Relaxed structures: P-6m2 ZrTe(11-20) on R-3m Sb2Te3(0001)

2 cells of ZrTe(11-20) on 3 of Sb2Te3(0001), with [1-10-1] along [10-10]; the film is strained by −2.0% and −4.3% in the plane and +3.6% along its normal. The learned potential PET-MAD placed the film on the substrate, for up to three pairs of terminations. DFT then relaxed up to 6 Å on each side of the interface, with the rest of the substrate held and the rest of the film rigid, and the same atoms of each slab alone.

The interface (18 Sb, 41 Te and 14 Zr atoms), relaxed in r2SCAN+rVV10:
73
Lattice="0 7.4168 0 -6.4231 -3.7084 0 0 0 57.6" pbc="T T F"
Te -4.277 0 7.293
Te -6.418 3.709 7.293
Te -2.136 3.709 7.293
Sb -4.278 -2.469 8.984
Sb -6.419 1.239 8.984
Sb -2.137 1.239 8.984
Te -6.421 -1.234 10.956
Te -2.139 -1.234 10.956
Te -4.28 2.474 10.956
Sb -4.282 0 12.923
Sb 0 0 12.923
Sb -2.141 3.708 12.923
Te -4.282 -2.472 14.625
Te -2.141 1.236 14.625
Te 0 4.944 14.625
Te -2.141 -1.236 17.653
Te -4.282 2.472 17.653
Te 0 2.472 17.653
Sb -4.282 0 19.355
Sb 0 0 19.355
Sb -2.141 3.708 19.355
Te -4.282 -2.472 21.329
Te -2.141 1.236 21.329
Te 0 4.944 21.329
Sb -2.141 -1.236 23.302
Sb -4.282 2.472 23.302
Sb 0 2.472 23.302
Te -4.282 0 25.003
Te 0 0 25.003
Te -2.141 3.708 25.003
Te -4.282 -2.472 28.032
Te -2.141 1.236 28.032
Te 0 4.944 28.032
Sb -2.141 -1.236 29.734
Sb -4.282 2.472 29.734
Sb 0 2.472 29.734
Te -4.307 -0.037 31.585
Te -2.168 3.709 31.687
Te -6.389 -3.682 31.818
Sb -4.38 4.738 33.623
Sb -0.02 4.778 33.665
Sb -3.134 1.834 33.959
Te -0.365 2.291 35.123
Te -3.723 -0.098 36.144
Te -0.365 5.931 36.332
Zr -5.941 0.027 38.026
Te -2.24 2.784 38.081
Te -5.304 -2.771 38.154
Zr -2.614 5.647 38.167
Te -3.737 0.107 40.085
Zr -0.989 1.118 40.138
Te -0.48 5.652 40.106
Zr -4.186 2.979 40.197
Te -5.315 -2.652 42.123
Zr -5.816 0.16 42.111
Te -2.081 2.903 42.125
Zr -2.609 5.725 42.09
Te -3.698 0.126 44.079
Zr -1.001 1.088 44.079
Zr -4.212 2.943 44.079
Te -0.486 5.689 44.079
Zr -5.835 0.132 46.014
Zr -2.623 5.694 46.014
Te -5.319 -2.682 46.063
Te -2.108 2.881 46.063
Te -3.699 0.126 47.963
Te -0.488 5.688 47.963
Zr -0.975 1.135 48.108
Zr -4.187 2.989 48.108
Zr -6.037 -0.216 49.536
Zr -2.826 5.347 49.536
Te -5.455 -2.916 50.383
Te -2.243 2.646 50.383

The strained slab of P-6m2 ZrTe(11-20) alone (14 Te and 14 Zr atoms), relaxed in r2SCAN+rVV10:
28
Lattice="0 7.4168 0 -6.4231 -3.7084 0 0 0 25.92" pbc="T T F"
Te -5.461 -2.949 6.658
Te -2.25 2.612 6.656
Zr -6.068 -0.289 7.554
Zr -2.853 5.272 7.554
Te -3.675 0.145 9.034
Zr -0.958 1.142 8.972
Zr -4.169 2.996 8.972
Te -0.462 5.709 9.036
Te -5.302 -2.675 10.998
Zr -5.811 0.153 10.988
Te -2.091 2.888 10.998
Zr -2.599 5.716 10.988
Te -3.688 0.121 12.961
Zr -0.992 1.083 12.961
Zr -4.203 2.938 12.961
Te -0.477 5.684 12.961
Te -5.31 -2.687 14.945
Zr -5.825 0.127 14.896
Te -2.099 2.876 14.945
Zr -2.614 5.689 14.896
Te -3.69 0.121 16.845
Te -0.478 5.683 16.845
Zr -0.966 1.13 16.99
Zr -4.178 2.984 16.99
Zr -6.028 -0.221 18.418
Zr -2.816 5.342 18.418
Te -5.445 -2.921 19.265
Te -2.234 2.641 19.265
